Relaxed structures from a DFT study of P at the coincidence interface of Ru(0001) with N-terminated TiN(111)

They can include metastable forms and reference structures, such as a clean host or a free molecule. Learned potentials proposed many of the starting structures, and made any amorphous part.

A periodic cell (N52PRu95Ti39), relaxed in r2SCAN with the first 42 atoms held:
187
Lattice="10.8172 0 0 -5.4086 9.368 0 0 0 21.232" pbc="T T T"
Ti 9.142 0.447 17.533
Ti 2.053 4.12 17.533
Ti -0.006 6.266 17.526
Ti 2.904 6.96 17.526
Ti -2.039 8.423 17.533
Ti 0.849 9.133 17.526
Ti 4.146 1.973 17.613
Ti 7.047 2.635 17.568
Ti -0.863 3.334 17.613
Ti 4.995 4.84 17.568
Ti -2.886 5.515 17.568
Ti 5.872 7.684 17.613
Ti 1.249 1.207 17.658
N 6.658 4.33 18.434
N 5.812 1.442 18.498
N 8.687 2.13 18.496
N 3.737 3.673 18.496
N -1.236 5.042 18.498
N 4.58 6.506 18.498
N -3.269 7.188 18.496
N 1.652 5.78 18.646
N -0.401 7.94 18.646
N 2.496 8.638 18.646
N 2.963 0.699 18.653
N 0.832 2.946 18.653
N 5.36 9.345 18.653
Ru 1.287 4.35 20.306
Ru -1.457 8.971 20.306
Ru 3.917 9.037 20.306
Ru 2.669 1.918 20.371
Ru 5.381 1.933 20.412
Ru 8.085 2.048 20.424
Ru -0.076 2.082 20.371
Ru 3.967 4.235 20.424
Ru 6.658 4.33 20.426
Ru -1.445 4.423 20.412
Ru 2.571 6.641 20.393
Ru 5.22 6.634 20.412
Ru -2.897 6.708 20.424
Ru -0.116 6.714 20.393
Ru -4.254 8.991 20.371
Ru 1.291 9.004 20.393
Ru -0.106 0.437 1.206
Ru 2.593 0.42 1.207
Ru 5.292 0.415 1.216
Ru 8.014 0.433 1.206
Ru -1.44 2.776 1.237
Ru 1.259 2.767 1.207
Ru 3.95 2.752 1.237
Ru 6.662 2.775 1.244
Ru -2.815 5.113 1.243
Ru -0.087 5.105 1.216
Ru 2.602 5.104 1.207
Ru 5.307 5.104 1.243
Ru -4.174 7.464 1.237
Ru -1.463 7.456 1.207
Ru 1.248 7.453 1.212
Ru 3.95 7.47 1.216
Ru 8.012 1.995 3.344
Ru 1.255 4.327 3.336
Ru 3.959 4.323 3.345
Ru -2.817 6.67 3.345
Ru -0.109 6.669 3.33
Ru 2.605 6.668 3.33
Ru -1.462 9.008 3.336
Ru 1.25 9.02 3.331
Ru 3.951 9.021 3.335
Ru -0.1 1.993 3.354
Ru 2.603 1.981 3.355
Ru 5.313 1.992 3.35
Ru -1.464 4.334 3.351
Ru 6.657 4.33 3.36
Ru 5.305 6.662 3.351
Ru -4.166 9.014 3.354
Ru -0.105 0.423 5.497
Ru 2.603 0.43 5.496
Ru 5.271 0.446 5.477
Ru 8.021 0.429 5.481
Ru -1.464 2.755 5.501
Ru 1.243 2.771 5.496
Ru 3.943 2.782 5.5
Ru 6.654 2.775 5.509
Ru -2.813 5.107 5.509
Ru -0.104 5.075 5.478
Ru 2.595 5.1 5.479
Ru 5.31 5.11 5.508
Ru -4.146 7.456 5.501
Ru -1.463 7.463 5.48
Ru 1.247 7.453 5.476
Ru 3.985 7.472 5.477
Ru -0.122 6.628 7.537
Ru 2.647 6.679 7.535
Ru 1.217 9.052 7.536
Ru -0.107 1.979 7.615
Ru 2.594 1.994 7.615
Ru 5.299 2.026 7.63
Ru 7.98 1.958 7.649
Ru -1.487 4.307 7.63
Ru 1.252 4.327 7.615
Ru 3.941 4.371 7.648
Ru -2.768 6.662 7.648
Ru 5.34 6.656 7.63
Ru -4.152 9.016 7.615
Ru -1.46 9.01 7.616
Ru 3.952 9.018 7.616
Ru 6.656 4.329 7.681
P 1.25 7.455 9.26
Ru 7.92 0.169 9.72
Ru -0.091 0.368 9.666
Ru 2.642 0.468 9.666
Ru 5.265 0.56 9.668
Ru -1.512 2.644 9.696
Ru 1.193 2.786 9.666
Ru 3.871 2.881 9.694
Ru -0.201 5.01 9.668
Ru 2.422 5.315 9.719
Ru 4.086 7.419 9.667
Ru -4.024 7.467 9.695
Ru -1.192 7.503 9.72
Ru 6.587 2.749 9.792
Ru -2.758 5.06 9.789
Ru 5.321 5.18 9.79
N 6.659 4.33 11.33
N 5.84 1.421 11.486
N -1.228 5.078 11.487
N 4.547 6.495 11.486
N 10.79 0.032 11.64
N 2.907 0.69 11.64
N 8.785 2.191 11.601
N 0.87 2.903 11.64
N 3.742 3.56 11.601
N 1.69 5.767 11.588
N -3.366 7.243 11.6
N -0.431 7.917 11.587
N 2.489 8.677 11.588
Ti 4.589 0.216 12.544
Ti 7.526 0.981 12.533
Ti -0.392 1.722 12.527
Ti 2.517 2.374 12.527
Ti 5.426 3.087 12.495
Ti 8.354 3.886 12.494
Ti 0.441 4.596 12.545
Ti 3.324 5.256 12.532
Ti 6.199 6.023 12.495
Ti -1.689 6.757 12.535
Ti 4.13 8.181 12.543
Ti -3.782 8.896 12.527
Ti 1.25 7.454 12.59
N 7.07 2.662 13.821
N 5.007 4.809 13.821
N -2.919 5.521 13.821
N -0.004 6.246 13.846
N 2.923 6.971 13.846
N 0.831 9.143 13.846
N 9.158 0.487 13.874
N 1.25 1.208 13.912
N 4.172 1.931 13.86
N -0.837 3.377 13.861
N 2.08 4.087 13.875
N 5.823 7.684 13.859
N -2.08 8.418 13.875
Ti 5.821 1.429 15.047
Ti 6.659 4.331 15.012
Ti -1.228 5.056 15.046
Ti 4.565 6.507 15.046
Ti 0.001 0.001 15.085
Ti 2.918 0.731 15.086
Ti 8.731 2.17 15.051
Ti 0.828 2.892 15.086
Ti 3.75 3.617 15.051
Ti 1.673 5.794 15.057
Ti -3.324 7.207 15.052
Ti -0.4 7.916 15.058
Ti 2.475 8.65 15.057
N 7.494 0.966 16.245
N 5.407 3.128 16.219
N 8.325 3.848 16.219
N 3.326 5.289 16.245
N 6.243 6.016 16.219
N -1.663 6.737 16.245
N 4.58 0.247 16.261
N -0.403 1.689 16.291
N 2.492 2.398 16.291
N 0.417 4.573 16.261
N 1.249 7.453 16.271
N 4.161 8.172 16.261
N -3.749 8.905 16.291

A periodic cell (N52PRu95Ti39), relaxed in r2SCAN with the first 42 atoms held:
187
Lattice="10.8172 0 0 -5.4086 9.368 0 0 0 21.232" pbc="T T T"
Ti 9.142 0.447 17.533
Ti 2.053 4.12 17.533
Ti -0.006 6.266 17.526
Ti 2.904 6.96 17.526
Ti -2.039 8.423 17.533
Ti 0.849 9.133 17.526
Ti 4.146 1.973 17.613
Ti 7.047 2.635 17.568
Ti -0.863 3.334 17.613
Ti 4.995 4.84 17.568
Ti -2.886 5.515 17.568
Ti 5.872 7.684 17.613
Ti 1.249 1.207 17.658
N 6.658 4.33 18.434
N 5.812 1.442 18.498
N 8.687 2.13 18.496
N 3.737 3.673 18.496
N -1.236 5.042 18.498
N 4.58 6.506 18.498
N -3.269 7.188 18.496
N 1.652 5.78 18.646
N -0.401 7.94 18.646
N 2.496 8.638 18.646
N 2.963 0.699 18.653
N 0.832 2.946 18.653
N 5.36 9.345 18.653
Ru 1.287 4.35 20.306
Ru -1.457 8.971 20.306
Ru 3.917 9.037 20.306
Ru 2.669 1.918 20.371
Ru 5.381 1.933 20.412
Ru 8.085 2.048 20.424
Ru -0.076 2.082 20.371
Ru 3.967 4.235 20.424
Ru 6.658 4.33 20.426
Ru -1.445 4.423 20.412
Ru 2.571 6.641 20.393
Ru 5.22 6.634 20.412
Ru -2.897 6.708 20.424
Ru -0.116 6.714 20.393
Ru -4.254 8.991 20.371
Ru 1.291 9.004 20.393
Ru -0.097 0.436 1.203
Ru 2.603 0.415 1.204
Ru 5.301 0.413 1.219
Ru 8.023 0.426 1.208
Ru -1.429 2.775 1.236
Ru 1.268 2.765 1.209
Ru 3.958 2.751 1.237
Ru 6.672 2.773 1.248
Ru -2.806 5.112 1.248
Ru -0.078 5.107 1.22
Ru 2.61 5.105 1.21
Ru 5.316 5.103 1.248
Ru 1.257 7.449 1.207
Ru -4.164 7.461 1.238
Ru -1.452 7.452 1.211
Ru 3.958 7.464 1.22
Ru -0.074 1.985 3.348
Ru 5.33 1.978 3.347
Ru 8.035 1.987 3.345
Ru -1.438 4.341 3.346
Ru 1.274 4.328 3.34
Ru -0.087 6.668 3.341
Ru 2.62 6.664 3.34
Ru -1.441 9.001 3.335
Ru 1.268 9.007 3.33
Ru 3.978 9.008 3.329
Ru 2.618 1.975 3.352
Ru 3.976 4.324 3.351
Ru 6.679 4.328 3.362
Ru -2.792 6.667 3.356
Ru 5.318 6.661 3.356
Ru -4.144 9.009 3.353
Ru -0.062 0.417 5.491
Ru 2.638 0.425 5.499
Ru 5.338 0.406 5.489
Ru 8.043 0.373 5.46
Ru -1.4 2.783 5.456
Ru 1.274 2.764 5.493
Ru 3.96 2.786 5.473
Ru 6.686 2.772 5.482
Ru -2.768 5.1 5.515
Ru -0.078 5.103 5.521
Ru 2.632 5.111 5.515
Ru 5.339 5.104 5.507
Ru 3.997 7.44 5.512
Ru -4.12 7.451 5.503
Ru -1.42 7.451 5.513
Ru 1.276 7.453 5.506
Ru 8.114 1.928 7.5
Ru 5.294 1.979 7.544
Ru -0.074 1.986 7.61
Ru 2.637 1.993 7.603
Ru 1.29 4.325 7.627
Ru 4.011 4.345 7.644
Ru -2.761 6.65 7.641
Ru 2.636 6.681 7.645
Ru -4.104 9.017 7.618
Ru -1.397 9.02 7.622
Ru 1.286 9.013 7.649
Ru 4.014 9 7.596
Ru -1.424 4.331 7.669
Ru 6.695 4.337 7.679
Ru 5.366 6.643 7.656
Ru -0.054 6.665 7.655
P 6.809 2.58 9.223
Ru 8.091 0.306 9.699
Ru -0.044 0.38 9.663
Ru 2.695 0.49 9.665
Ru 5.418 0.612 9.729
Ru -1.532 2.665 9.682
Ru 1.229 2.765 9.663
Ru 3.896 2.871 9.706
Ru -0.07 5.089 9.735
Ru 2.598 5.159 9.694
Ru 4.048 7.422 9.68
Ru -4.004 7.467 9.689
Ru -1.344 7.499 9.694
Ru 1.292 7.467 9.72
Ru -2.673 5.122 9.827
Ru 5.355 5.186 9.848
N 6.638 4.418 11.428
N 1.61 5.782 11.45
N -1.266 5.073 11.478
N 4.511 6.494 11.491
N -0.426 7.909 11.516
N 2.445 8.641 11.488
N 10.762 0.035 11.635
N 2.874 0.701 11.646
N 5.78 1.4 11.603
N 8.72 2.18 11.591
N 0.841 2.918 11.63
N 3.699 3.587 11.578
N -3.385 7.255 11.605
Ti 4.551 0.209 12.531
Ti 7.468 0.968 12.544
Ti -0.436 1.733 12.503
Ti 2.481 2.386 12.53
Ti 5.397 3.113 12.474
Ti 8.275 3.877 12.485
Ti 6.162 6.04 12.515
Ti -1.714 6.756 12.53
Ti 4.101 8.182 12.541
Ti -3.813 8.909 12.531
Ti 0.388 4.597 12.568
Ti 3.271 5.276 12.551
Ti 1.216 7.449 12.584
N 7.045 2.664 13.82
N 4.974 4.82 13.818
N -2.934 5.535 13.834
N -0.026 6.25 13.837
N 2.892 6.974 13.83
N 0.807 9.131 13.846
N 9.128 0.482 13.858
N 1.226 1.214 13.904
N 4.143 1.937 13.867
N -0.861 3.375 13.853
N 2.053 4.096 13.859
N 5.8 7.7 13.867
N -2.1 8.416 13.878
Ti 5.802 1.431 15.044
Ti 8.722 2.169 15.044
Ti 3.728 3.626 15.046
Ti 6.639 4.337 15.014
Ti -1.241 5.057 15.048
Ti 1.655 5.795 15.05
Ti 4.54 6.515 15.042
Ti -0.415 7.912 15.047
Ti 10.795 0.01 15.08
Ti 2.902 0.731 15.084
Ti 0.817 2.896 15.08
Ti -3.34 7.215 15.057
Ti 2.463 8.643 15.05
N 7.483 0.967 16.239
N 5.393 3.128 16.215
N 8.311 3.85 16.214
N 3.313 5.291 16.245
N 6.227 6.019 16.22
N -1.676 6.738 16.244
N 4.569 0.248 16.258
N -0.415 1.692 16.29
N 2.481 2.399 16.289
N 0.406 4.573 16.26
N 1.238 7.455 16.268
N 4.148 8.177 16.262
N -3.76 8.908 16.291

A periodic cell (N52PRu95Ti39), relaxed in r2SCAN with the first 42 atoms held:
187
Lattice="10.8172 0 0 -5.4086 9.368 0 0 0 21.232" pbc="T T T"
Ti 9.142 0.447 17.533
Ti 2.053 4.12 17.533
Ti -0.006 6.266 17.526
Ti 2.904 6.96 17.526
Ti -2.039 8.423 17.533
Ti 0.849 9.133 17.526
Ti 4.146 1.973 17.613
Ti 7.047 2.635 17.568
Ti -0.863 3.334 17.613
Ti 4.995 4.84 17.568
Ti -2.886 5.515 17.568
Ti 5.872 7.684 17.613
Ti 1.249 1.207 17.658
N 6.658 4.33 18.434
N 5.812 1.442 18.498
N 8.687 2.13 18.496
N 3.737 3.673 18.496
N -1.236 5.042 18.498
N 4.58 6.506 18.498
N -3.269 7.188 18.496
N 1.652 5.78 18.646
N -0.401 7.94 18.646
N 2.496 8.638 18.646
N 2.963 0.699 18.653
N 0.832 2.946 18.653
N 5.36 9.345 18.653
Ru 1.287 4.35 20.306
Ru -1.457 8.971 20.306
Ru 3.917 9.037 20.306
Ru 2.669 1.918 20.371
Ru 5.381 1.933 20.412
Ru 8.085 2.048 20.424
Ru -0.076 2.082 20.371
Ru 3.967 4.235 20.424
Ru 6.658 4.33 20.426
Ru -1.445 4.423 20.412
Ru 2.571 6.641 20.393
Ru 5.22 6.634 20.412
Ru -2.897 6.708 20.424
Ru -0.116 6.714 20.393
Ru -4.254 8.991 20.371
Ru 1.291 9.004 20.393
Ru -0.112 0.437 1.205
Ru 2.59 0.419 1.209
Ru 5.288 0.415 1.222
Ru 8.007 0.431 1.21
Ru 3.945 2.75 1.238
Ru -1.444 2.776 1.235
Ru 1.255 2.766 1.207
Ru 6.656 2.773 1.247
Ru -2.819 5.112 1.244
Ru -0.093 5.106 1.219
Ru 2.596 5.104 1.209
Ru 5.303 5.101 1.249
Ru -4.178 7.463 1.234
Ru -1.464 7.455 1.21
Ru 1.242 7.451 1.206
Ru 3.943 7.466 1.223
Ru 7.999 1.992 3.348
Ru 1.244 4.324 3.337
Ru -0.118 6.669 3.337
Ru 2.589 6.666 3.338
Ru 5.29 6.664 3.349
Ru -4.174 9.013 3.35
Ru -1.468 9.005 3.339
Ru 1.236 9.011 3.339
Ru 3.939 9.018 3.332
Ru -0.11 1.993 3.351
Ru 2.594 1.98 3.358
Ru 5.302 1.98 3.365
Ru -1.468 4.335 3.353
Ru 3.944 4.322 3.351
Ru 6.651 4.323 3.355
Ru -2.817 6.663 3.351
Ru -0.107 0.423 5.475
Ru 2.585 0.429 5.495
Ru 5.284 0.424 5.525
Ru 7.961 0.429 5.479
Ru -1.477 2.752 5.495
Ru 1.225 2.762 5.494
Ru 3.932 2.776 5.508
Ru 6.632 2.769 5.51
Ru -2.833 5.091 5.509
Ru -0.129 5.099 5.512
Ru 2.581 5.098 5.492
Ru 5.286 5.094 5.482
Ru -1.466 7.446 5.508
Ru 3.937 7.448 5.493
Ru -4.151 7.462 5.47
Ru 1.222 7.457 5.491
Ru 3.922 9.053 7.533
Ru -0.123 1.956 7.606
Ru 2.579 1.991 7.612
Ru 7.963 1.976 7.635
Ru -1.501 4.301 7.642
Ru 1.215 4.314 7.598
Ru 3.953 4.353 7.642
Ru -2.811 6.629 7.619
Ru 5.353 6.642 7.569
Ru -0.114 6.655 7.636
Ru 2.558 6.657 7.606
Ru -4.165 9.009 7.601
Ru -1.485 9.005 7.622
Ru 5.292 1.991 7.671
Ru 6.604 4.326 7.683
Ru 1.212 8.994 7.654
P 4.04 7.485 9.266
Ru -0.122 0.299 9.668
Ru 7.961 0.336 9.713
Ru 5.263 0.425 9.726
Ru 2.602 0.48 9.664
Ru -1.522 2.634 9.688
Ru 1.17 2.769 9.653
Ru 3.879 2.885 9.687
Ru -0.207 5.062 9.685
Ru 2.465 5.122 9.681
Ru -1.419 7.449 9.677
Ru 1.196 7.421 9.724
Ru -4 7.467 9.675
Ru 6.59 2.665 9.819
Ru -2.813 5.034 9.778
Ru 5.115 5.445 9.938
N 6.66 4.317 11.319
N -0.375 7.961 11.447
N 5.842 1.443 11.479
N -1.223 5.105 11.487
N 1.69 5.812 11.484
N 10.78 0.006 11.644
N 2.921 0.697 11.63
N 8.785 2.189 11.592
N 0.871 2.913 11.633
N 3.759 3.57 11.584
N 4.587 6.481 11.643
N -3.336 7.252 11.591
N 2.49 8.677 11.553
Ti 7.529 0.978 12.532
Ti -0.385 1.717 12.51
Ti 2.524 2.386 12.512
Ti 5.445 3.107 12.516
Ti 8.367 3.907 12.488
Ti 0.439 4.605 12.535
Ti 3.333 5.269 12.515
Ti 6.253 6.02 12.522
Ti -1.645 6.789 12.544
Ti -3.772 8.905 12.514
Ti 4.604 0.243 12.568
Ti 1.266 7.472 12.578
Ti 4.133 8.168 12.581
N 7.082 2.666 13.825
N -0.826 3.38 13.849
N 5.016 4.798 13.839
N -2.898 5.529 13.818
N 0.007 6.262 13.827
N 2.921 6.972 13.847
N 0.839 9.149 13.839
N 9.16 0.493 13.873
N 1.253 1.211 13.899
N 4.174 1.938 13.853
N 2.082 4.098 13.86
N 5.84 7.687 13.87
N -2.064 8.427 13.858
Ti 5.823 1.431 15.047
Ti 8.736 2.172 15.041
Ti 3.75 3.614 15.048
Ti 6.673 4.329 15.02
Ti -1.219 5.066 15.036
Ti 1.673 5.798 15.042
Ti -3.31 7.217 15.045
Ti 0.005 0.004 15.085
Ti 2.924 0.732 15.075
Ti 0.83 2.895 15.076
Ti 4.57 6.502 15.056
Ti -0.392 7.922 15.052
Ti 2.474 8.656 15.055
N 7.498 0.969 16.245
N 5.412 3.131 16.217
N 8.333 3.853 16.217
N 3.327 5.29 16.243
N 6.249 6.019 16.218
N -1.655 6.741 16.244
N 4.583 0.251 16.26
N -0.4 1.692 16.288
N 2.492 2.401 16.287
N 0.42 4.573 16.257
N 1.251 7.454 16.269
N 4.163 8.174 16.26
N -3.745 8.909 16.291

A periodic cell (N52PRu95Ti39), relaxed in r2SCAN with the first 42 atoms held:
187
Lattice="10.8172 0 0 -5.4086 9.368 0 0 0 21.232" pbc="T T T"
Ti 9.142 0.447 17.533
Ti 2.053 4.12 17.533
Ti -0.006 6.266 17.526
Ti 2.904 6.96 17.526
Ti -2.039 8.423 17.533
Ti 0.849 9.133 17.526
Ti 4.146 1.973 17.613
Ti 7.047 2.635 17.568
Ti -0.863 3.334 17.613
Ti 4.995 4.84 17.568
Ti -2.886 5.515 17.568
Ti 5.872 7.684 17.613
Ti 1.249 1.207 17.658
N 6.658 4.33 18.434
N 5.812 1.442 18.498
N 8.687 2.13 18.496
N 3.737 3.673 18.496
N -1.236 5.042 18.498
N 4.58 6.506 18.498
N -3.269 7.188 18.496
N 1.652 5.78 18.646
N -0.401 7.94 18.646
N 2.496 8.638 18.646
N 2.963 0.699 18.653
N 0.832 2.946 18.653
N 5.36 9.345 18.653
Ru 1.287 4.35 20.306
Ru -1.457 8.971 20.306
Ru 3.917 9.037 20.306
Ru 2.669 1.918 20.371
Ru 5.381 1.933 20.412
Ru 8.085 2.048 20.424
Ru -0.076 2.082 20.371
Ru 3.967 4.235 20.424
Ru 6.658 4.33 20.426
Ru -1.445 4.423 20.412
Ru 2.571 6.641 20.393
Ru 5.22 6.634 20.412
Ru -2.897 6.708 20.424
Ru -0.116 6.714 20.393
Ru -4.254 8.991 20.371
Ru 1.291 9.004 20.393
Ru -0.102 0.45 1.209
Ru 2.602 0.431 1.206
Ru 5.301 0.428 1.221
Ru 8.018 0.442 1.216
Ru -1.432 2.789 1.242
Ru 1.265 2.78 1.208
Ru 3.958 2.765 1.24
Ru 6.666 2.788 1.248
Ru -2.809 5.126 1.248
Ru -0.08 5.122 1.222
Ru 2.608 5.122 1.214
Ru -4.169 7.476 1.24
Ru -1.455 7.469 1.209
Ru 1.255 7.465 1.209
Ru 3.954 7.482 1.224
Ru 5.312 5.119 1.251
Ru 1.267 4.363 3.343
Ru -0.091 6.705 3.34
Ru -1.444 9.036 3.34
Ru 1.264 9.042 3.339
Ru 3.959 9.046 3.346
Ru -0.086 2.019 3.359
Ru 2.619 2.008 3.352
Ru 5.322 2.007 3.362
Ru 8.024 2.021 3.354
Ru -1.44 4.369 3.353
Ru 3.969 4.356 3.357
Ru 6.669 4.361 3.36
Ru -2.8 6.698 3.352
Ru 2.614 6.7 3.355
Ru 5.307 6.695 3.361
Ru -4.148 9.037 3.351
Ru -0.08 0.433 5.475
Ru 2.627 0.479 5.496
Ru 5.331 0.477 5.519
Ru 8.034 0.466 5.512
Ru -1.441 2.818 5.488
Ru 1.28 2.83 5.47
Ru 3.963 2.819 5.495
Ru 6.654 2.837 5.482
Ru -2.793 5.153 5.495
Ru -0.062 5.166 5.504
Ru 2.616 5.162 5.521
Ru 5.335 5.167 5.515
Ru -4.131 7.497 5.499
Ru -1.431 7.503 5.508
Ru 1.273 7.511 5.518
Ru 3.976 7.51 5.536
Ru -0.041 1.998 7.526
Ru 7.98 2.044 7.59
Ru 2.607 2.059 7.61
Ru 5.326 2.062 7.634
Ru -1.419 4.428 7.61
Ru 1.275 4.394 7.634
Ru 4.003 4.405 7.632
Ru -2.772 6.688 7.634
Ru -0.062 6.747 7.64
Ru -4.106 9.061 7.598
Ru -1.429 9.078 7.611
Ru 6.683 4.399 7.674
Ru 5.336 6.732 7.666
Ru 2.622 6.757 7.666
Ru 1.311 9.088 7.671
Ru 3.962 9.096 7.656
P -1.344 2.752 9.266
Ru 0.009 0.385 9.673
Ru 2.665 0.54 9.66
Ru 5.357 0.561 9.687
Ru 1.143 2.814 9.674
Ru 3.908 2.919 9.679
Ru -0.014 5.237 9.749
Ru 2.594 5.196 9.679
Ru -3.999 7.508 9.683
Ru 3.988 7.532 9.74
Ru -1.359 7.561 9.682
Ru 6.535 2.872 9.778
Ru -2.663 5.092 9.821
Ru 5.307 5.298 9.827
Ru 1.283 7.539 9.769
Ru 8.202 0.793 9.934
N 6.63 4.325 11.303
N 2.501 8.568 11.394
N 5.827 1.39 11.511
N -1.265 5.018 11.462
N 1.626 5.737 11.462
N 4.534 6.447 11.482
N -0.403 7.894 11.492
N 2.901 0.671 11.639
N 8.705 2.046 11.598
N 0.819 2.863 11.649
N 3.724 3.547 11.598
N -3.381 7.217 11.594
N 5.366 9.353 11.639
Ti 4.572 0.185 12.535
Ti 2.482 2.359 12.502
Ti 5.407 3.037 12.506
Ti 8.327 3.788 12.492
Ti 0.391 4.556 12.543
Ti 3.286 5.229 12.539
Ti 6.207 5.969 12.521
Ti -1.699 6.722 12.503
Ti -3.792 8.871 12.517
Ti 7.49 0.883 12.584
Ti -0.435 1.661 12.555
Ti 1.239 7.416 12.58
Ti 4.135 8.111 12.573
N 7.051 2.619 13.816
N -0.868 3.336 13.838
N 4.987 4.786 13.818
N -2.931 5.49 13.803
N -0.019 6.219 13.823
N 2.9 6.934 13.829
N 0.816 9.101 13.839
N 9.138 0.435 13.87
N 1.237 1.178 13.903
N 4.153 1.909 13.854
N 2.056 4.063 13.859
N 5.814 7.659 13.853
N -2.082 8.388 13.856
Ti 5.81 1.404 15.042
Ti 3.736 3.602 15.043
Ti 6.645 4.307 15.011
Ti -1.25 5.031 15.028
Ti 1.659 5.772 15.041
Ti 4.55 6.483 15.043
Ti -3.333 7.186 15.032
Ti -0.409 7.889 15.038
Ti 2.467 8.612 15.048
Ti 2.906 0.713 15.073
Ti 8.714 2.136 15.05
Ti 0.811 2.873 15.077
Ti 5.393 9.344 15.085
N 7.486 0.945 16.245
N 5.397 3.108 16.214
N 8.316 3.832 16.212
N 3.314 5.274 16.243
N 6.236 5.997 16.212
N -1.671 6.722 16.237
N 4.571 0.23 16.255
N -0.41 1.674 16.29
N 2.482 2.385 16.286
N 0.406 4.56 16.253
N 1.239 7.436 16.266
N 4.154 8.156 16.263
N -3.752 8.889 16.285
